Relaxed crystal structures

InGa2AlSb4 (P-42m), relaxed in r2SCAN+rVV10:
{"group": "P-42m", "cell": {"a": 6.217, "c": 6.234}, "sites": [["In", "1a", 0, 0, 0], ["Al", "1d", 0.5, 0.5, 0], ["Ga", "2f", 0.5, 0, 0.5], ["Sb", "4n", 0.2578, 0.2578, 0.2591]]}

Ru3In2Sb5 (I-43m), relaxed in r2SCAN+rVV10:
{"group": "I-43m", "cell": {"a": 9.359}, "sites": [["Ru", "12e", 0.3485, 0, 0], ["Sb", "12d", 0.25, 0.5, 0], ["In", "8c", 0.1713, 0.1713, 0.1713], ["Sb", "8c", 0.844, 0.844, 0.844]]}

Ru3In2Sb5 (I4/mmm), relaxed in r2SCAN+rVV10:
{"group": "I4/mmm", "cell": {"a": 9.521, "c": 9.11}, "sites": [["Ru", "4e", 0, 0, 0.3252], ["Ru", "8i", 0.3394, 0, 0], ["Sb", "4d", 0, 0.5, 0.25], ["In", "8j", 0.2557, 0.5, 0], ["Sb", "16m", 0.1635, 0.1635, 0.1643]]}

Ru3Sn4Sb3 (Im-3m), relaxed in r2SCAN+rVV10:
{"group": "Im-3m", "cell": {"a": 9.36}, "sites": [["Ru", "12e", 0.3489, 0, 0], ["Sb", "12d", 0.25, 0, 0.5], ["Sn", "16f", 0.1632, 0.1632, 0.1632]]}

Li2InSb (Fm-3m), relaxed in r2SCAN+rVV10:
{"group": "Fm-3m", "cell": {"a": 6.914}, "sites": [["Sb", "4a", 0, 0, 0], ["In", "4b", 0.5, 0.5, 0.5], ["Li", "8c", 0.25, 0.25, 0.25]]}

InGaAl2Sb4 (P-42m), relaxed in r2SCAN+rVV10:
{"group": "P-42m", "cell": {"a": 6.241, "c": 6.22}, "sites": [["In", "1a", 0, 0, 0], ["Ga", "1d", 0.5, 0.5, 0], ["Al", "2f", 0.5, 0, 0.5], ["Sb", "4n", 0.2586, 0.2586, 0.2574]]}

Ta3Ir4In2Sb3 (P-43m), relaxed in r2SCAN+rVV10:
{"group": "P-43m", "cell": {"a": 6.21}, "sites": [["In", "1a", 0, 0, 0], ["Ta", "3c", 0, 0.5, 0.5], ["In", "1b", 0.5, 0.5, 0.5], ["Sb", "3d", 0.5, 0, 0], ["Ir", "4e", 0.2548, 0.2548, 0.2548]]}

Ta3Rh4In2Sb3 (P-43m), relaxed in r2SCAN+rVV10:
{"group": "P-43m", "cell": {"a": 6.174}, "sites": [["In", "1a", 0, 0, 0], ["Ta", "3c", 0, 0.5, 0.5], ["In", "1b", 0.5, 0.5, 0.5], ["Sb", "3d", 0.5, 0, 0], ["Rh", "4e", 0.2543, 0.2543, 0.2543]]}

Nb3Ir4In2Sb3 (P-43m), relaxed in r2SCAN+rVV10:
{"group": "P-43m", "cell": {"a": 6.217}, "sites": [["In", "1a", 0, 0, 0], ["Nb", "3c", 0, 0.5, 0.5], ["In", "1b", 0.5, 0.5, 0.5], ["Sb", "3d", 0.5, 0, 0], ["Ir", "4e", 0.2543, 0.2543, 0.2543]]}

InGa2Al2Sb5 (C2), relaxed in HSEsol:
{"group": "I2", "cell": {"a": 9.762, "b": 6.165, "c": 9.768, "beta": 90.21}, "sites": [["In", "2a", 0, 0, 0], ["Al", "4c", 0.197, -0.0004, 0.4006], ["Ga", "4c", 0.6005, -0.0011, 0.197], ["Sb", "2b", 0.5, 0.2466, 0], ["Sb", "4c", 0.207, 0.7372, 0.8945], ["Sb", "4c", 0.1034, 0.2639, 0.2079]]}

InGa2Al2Sb5 (C2), relaxed in r2SCAN+rVV10:
{"group": "I2", "cell": {"a": 9.796, "b": 6.212, "c": 9.816, "beta": 90.14}, "sites": [["In", "2a", 0, 0, 0], ["Al", "4c", 0.1967, 0.9996, 0.4005], ["Ga", "4c", 0.6006, 0.9987, 0.1968], ["Sb", "2b", 0.5, 0.2464, 0], ["Sb", "4c", 0.2074, 0.7362, 0.8943], ["Sb", "4c", 0.1038, 0.2643, 0.2081]]}
